Relaxed structures from a DFT study of one In atom on free-standing monolayer h-BN with a four-atom hole (one B and its three neighbours)

They can include metastable forms and reference structures, such as a clean host or a free molecule. Learned potentials proposed many of the starting structures, and made any amorphous part.

A slab (B35InN33, net moment 1 μB), relaxed in r2SCAN+rVV10:
69
Lattice="14.9964 0 0 -7.4982 12.9873 0 0 0 14" pbc="T T F"
N 2.25 1.299 6.037
B 0.982 2.13 6.049
N 12.711 1.308 6.063
N 4.916 1.422 6.055
N 7.488 1.44 6.057
N 10.059 1.426 6.06
B -1.006 2.126 6.076
B 3.607 2.083 6.051
B 6.204 2.147 6.053
B 8.771 2.15 6.058
B 11.371 2.087 6.066
N 3.689 3.547 6.054
N -1.222 3.574 6.1
N 1.205 3.582 6.072
N 6.224 3.594 6.051
N 8.752 3.596 6.06
N 11.287 3.551 6.079
B -2.477 4.295 6.097
B -0.007 4.343 6.091
B 2.457 4.296 6.065
B 4.961 4.3 6.052
B 7.489 4.324 6.056
B 10.017 4.303 6.074
N -2.503 5.753 6.106
N -0.007 5.779 6.101
N 2.489 5.755 6.073
N 4.991 5.766 6.056
N 7.49 5.783 6.06
N 9.99 5.768 6.083
B -1.259 6.489 6.108
B 1.246 6.49 6.089
B 3.74 6.489 6.065
B 6.247 6.522 6.057
B 8.735 6.524 6.073
B 11.241 6.491 6.099
N -3.768 7.944 6.106
N -1.258 7.933 6.11
N 1.248 7.935 6.092
N 3.755 7.943 6.069
N 6.264 7.999 6.059
N 8.719 8 6.079
B -5.018 8.696 6.098
B -2.508 8.653 6.109
B -0.005 8.656 6.1
B 2.498 8.654 6.08
B 5.005 8.69 6.063
B 7.492 8.804 6.065
N -5.015 10.143 6.103
N -2.498 10.093 6.104
N -0.003 10.102 6.093
N 2.493 10.098 6.079
N 5.006 10.14 6.068
N 7.488 10.355 6.062
B -3.741 10.811 6.094
B -1.255 10.822 6.091
B 1.245 10.824 6.081
B 3.735 10.815 6.072
B 6.16 11.028 6.069
B -6.161 11.054 6.078
N -3.794 12.241 6.075
N -1.271 12.266 6.075
N 1.257 12.269 6.07
N 3.786 12.253 6.069
B -5.163 12.774 6.051
B 5.131 12.809 6.069
B -2.55 12.968 6.067
B -0.009 12.983 6.066
B 2.529 12.978 6.065
In 0.441 0.264 7.963
